Relaxed structures from a DFT study of TiF4 adsorbed on bare NiSi(010), in the setting Pnma, whose b is the shortest axis

They can include metastable forms and reference structures, such as a clean host or a free molecule. Learned potentials proposed many of the starting structures, and made any amorphous part.

A slab (F4Ni40Si40Ti, net moment 0.9 μB), relaxed in r2SCAN+rVV10 with the first 32 atoms held:
85
Lattice="10.1792 0 0 0 11.0949 0 0 0 24" pbc="T T F"
Si 4.181 0.468 5
Si 9.271 0.468 5
Si 1.636 2.305 5
Si 6.726 2.305 5
Ni 5.048 3.819 5
Ni 10.138 3.819 5
Ni 2.503 4.502 5
Ni 7.593 4.502 5
Si 4.181 6.016 5
Si 9.271 6.016 5
Si 1.636 7.853 5
Si 6.726 7.853 5
Ni 5.048 9.367 5
Ni 10.138 9.367 5
Ni 2.503 10.049 5
Ni 7.593 10.049 5
Ni 2.586 1.046 6.674
Ni 7.676 1.046 6.674
Ni 0.041 1.728 6.674
Ni 5.131 1.728 6.674
Si 3.453 3.242 6.674
Si 8.543 3.242 6.674
Si 0.908 5.079 6.674
Si 5.998 5.079 6.674
Ni 2.586 6.593 6.674
Ni 7.676 6.593 6.674
Ni 0.041 7.276 6.674
Ni 5.131 7.276 6.674
Si 3.453 8.79 6.674
Si 8.543 8.79 6.674
Si 0.908 10.627 6.674
Si 5.998 10.627 6.674
Si 4.162 5.828 8.186
Si 9.269 5.827 8.178
Si 1.638 8.038 8.18
Si 6.719 8.046 8.174
Ni 10.102 9.473 8.343
Ni 7.577 10.156 8.35
Si 4.181 0.585 8.446
Si 9.271 0.572 8.426
Si 1.615 2.191 8.421
Si 6.715 2.206 8.411
Ni 5.029 3.708 8.384
Ni 10.12 3.713 8.359
Ni 2.459 4.369 8.41
Ni 7.558 4.391 8.374
Ni 5.011 9.482 8.369
Ni 2.484 10.16 8.389
Ni 2.562 6.604 9.599
Ni 7.671 6.632 9.569
Ni 0.033 7.261 9.568
Ni 5.12 7.261 9.588
Si 0.834 5.155 9.943
Si 5.964 5.178 9.885
Si 3.412 8.694 9.901
Si 8.521 8.729 9.899
Ni 2.538 1.081 10.232
Ni 7.671 1.097 10.168
Si 3.502 3.264 10.206
Si 8.604 3.329 10.192
Si 0.876 10.56 10.181
Si 6.099 10.555 10.184
Ni 0.007 1.683 10.255
Ni 5.133 1.665 10.307
Ni 7.543 4.984 11.449
Ni 2.49 4.897 11.454
Si 9.322 6.495 11.535
Ni 5.028 8.925 11.469
Ni 10.093 8.883 11.515
Ni 5.02 4.168 11.59
Si 4.27 6.391 11.552
Si 1.737 7.449 11.569
Si 6.796 7.411 11.567
Ni 7.54 9.63 11.627
Ni 2.413 9.691 11.569
Si 4.134 11.083 11.577
Si 1.567 2.728 11.665
Si 6.756 2.73 11.689
Ni 10.051 4.257 11.706
Si 9.245 0.021 11.761
F 1.442 2.07 13.244
F 7.408 2.186 13.178
Ti 9.506 1.822 13.554
F 9.55 3.707 13.584
F 9.526 0.916 15.055

A slab (F4Ni40Si40Ti, net moment 0.5 μB), relaxed in rev-vdW-DF2 with the first 32 atoms held:
85
Lattice="10.2708 0 0 0 11.1947 0 0 0 24.216" pbc="T T F"
Si 4.219 0.472 5.045
Si 9.354 0.472 5.045
Si 1.651 2.326 5.045
Si 6.787 2.326 5.045
Ni 5.093 3.853 5.045
Ni 10.229 3.853 5.045
Ni 2.526 4.543 5.045
Ni 7.661 4.543 5.045
Si 4.219 6.07 5.045
Si 9.354 6.07 5.045
Si 1.651 7.924 5.045
Si 6.787 7.924 5.045
Ni 5.093 9.451 5.045
Ni 10.229 9.451 5.045
Ni 2.526 10.139 5.045
Ni 7.661 10.139 5.045
Ni 2.609 1.055 6.734
Ni 7.745 1.055 6.734
Ni 0.041 1.744 6.734
Ni 5.177 1.744 6.734
Si 3.484 3.271 6.734
Si 8.62 3.271 6.734
Si 0.916 5.125 6.734
Si 6.052 5.125 6.734
Ni 2.609 6.652 6.734
Ni 7.745 6.652 6.734
Ni 0.041 7.341 6.734
Ni 5.177 7.341 6.734
Si 3.484 8.869 6.734
Si 8.62 8.869 6.734
Si 0.916 10.723 6.734
Si 6.052 10.723 6.734
Si 4.189 5.906 8.275
Si 9.343 5.898 8.264
Si 1.649 8.089 8.27
Si 6.766 8.095 8.259
Ni 5.072 3.753 8.447
Ni 10.209 3.758 8.432
Ni 7.625 4.434 8.441
Ni 5.054 9.559 8.431
Ni 10.197 9.557 8.418
Ni 7.64 10.236 8.422
Si 4.204 0.584 8.514
Si 9.338 0.573 8.493
Si 1.615 2.215 8.49
Si 6.758 2.228 8.477
Ni 2.484 4.415 8.48
Ni 2.503 10.242 8.456
Ni 2.588 6.671 9.74
Ni 7.737 6.691 9.688
Ni 0.034 7.325 9.687
Ni 5.163 7.322 9.719
Si 0.859 5.198 10.025
Si 6.024 5.213 9.971
Si 3.459 8.793 9.991
Si 8.604 8.809 9.977
Ni 7.728 1.103 10.243
Ni 2.562 1.09 10.309
Ni 10.267 1.704 10.33
Si 3.55 3.293 10.271
Si 8.674 3.36 10.262
Si 6.133 10.648 10.253
Si 0.89 10.66 10.263
Ni 5.178 1.675 10.382
Ni 2.513 4.888 11.564
Ni 7.611 5.005 11.561
Ni 5.072 9.043 11.59
Ni 10.177 8.995 11.621
Si 4.174 0.03 11.716
Si 1.582 2.719 11.743
Ni 5.073 4.177 11.691
Si 4.308 6.399 11.685
Si 9.417 6.515 11.662
Si 6.86 7.517 11.691
Si 1.765 7.582 11.706
Ni 7.604 9.745 11.707
Ni 2.446 9.816 11.664
Si 9.303 0.054 11.829
Si 6.817 2.734 11.775
Ni 10.148 4.258 11.781
F 7.528 2.158 13.286
F 1.4 2.009 13.364
Ti 9.602 1.841 13.63
F 9.625 3.71 13.723
F 9.619 0.901 15.118

A slab (F4Ni40Si40Ti, net moment 0.5 μB), relaxed in vdW-DF2 with the first 32 atoms held:
85
Lattice="10.5823 0 0 0 11.5342 0 0 0 24.9504" pbc="T T F"
Si 4.347 0.486 5.198
Si 9.638 0.486 5.198
Si 1.701 2.396 5.198
Si 6.992 2.396 5.198
Ni 5.248 3.97 5.198
Ni 10.54 3.97 5.198
Ni 2.602 4.68 5.198
Ni 7.894 4.68 5.198
Si 4.347 6.254 5.198
Si 9.638 6.254 5.198
Si 1.701 8.164 5.198
Si 6.992 8.164 5.198
Ni 5.248 9.738 5.198
Ni 10.54 9.738 5.198
Ni 2.602 10.447 5.198
Ni 7.894 10.447 5.198
Ni 2.688 1.087 6.938
Ni 7.98 1.087 6.938
Ni 0.043 1.796 6.938
Ni 5.334 1.796 6.938
Si 3.59 3.37 6.938
Si 8.881 3.37 6.938
Si 0.944 5.28 6.938
Si 6.236 5.28 6.938
Ni 2.688 6.854 6.938
Ni 7.98 6.854 6.938
Ni 0.043 7.564 6.938
Ni 5.334 7.564 6.938
Si 3.59 9.138 6.938
Si 8.881 9.138 6.938
Si 0.944 11.048 6.938
Si 6.236 11.048 6.938
Ni 10.551 3.965 8.645
Si 4.295 6.206 8.62
Si 9.615 6.18 8.604
Si 1.687 8.219 8.621
Si 6.942 8.232 8.586
Ni 7.893 10.454 8.644
Si 4.321 0.509 8.698
Si 9.613 0.49 8.661
Si 1.676 2.381 8.672
Si 6.962 2.385 8.663
Ni 5.256 3.962 8.65
Ni 2.6 4.609 8.712
Ni 7.893 4.616 8.692
Ni 5.238 9.794 8.661
Ni 10.549 9.795 8.674
Ni 2.613 10.447 8.673
Ni 7.928 6.904 10.214
Ni 0.017 7.528 10.241
Si 6.193 5.361 10.315
Ni 2.656 6.892 10.334
Ni 5.292 7.522 10.295
Si 8.873 9.066 10.308
Ni 7.967 1.148 10.434
Ni 0.034 1.754 10.431
Si 3.674 3.316 10.424
Si 8.958 3.34 10.441
Si 0.917 5.345 10.377
Si 3.601 9.079 10.361
Si 6.286 11.078 10.418
Ni 2.66 1.152 10.493
Ni 5.341 1.717 10.53
Si 0.956 11.097 10.451
Ni 2.59 4.694 11.85
Ni 7.858 4.797 11.767
Ni 10.496 9.638 11.843
Ni 5.249 4.063 11.932
Ni 5.251 9.682 11.884
Ni 7.863 10.305 11.898
Ni 2.576 10.356 11.914
Ni 10.476 4.181 12.029
Si 9.547 6.36 12.019
Si 1.7 8.215 12.045
Si 6.998 8.157 12.037
Si 4.323 0.267 12.095
Si 9.607 0.252 12.071
Si 1.62 2.608 12.063
Si 7.041 2.636 12.09
Si 4.343 6.196 12.073
F 1.323 1.869 13.693
F 7.708 2.071 13.659
Ti 9.817 1.743 14.143
F 9.899 3.626 14.107
F 9.784 0.682 15.589
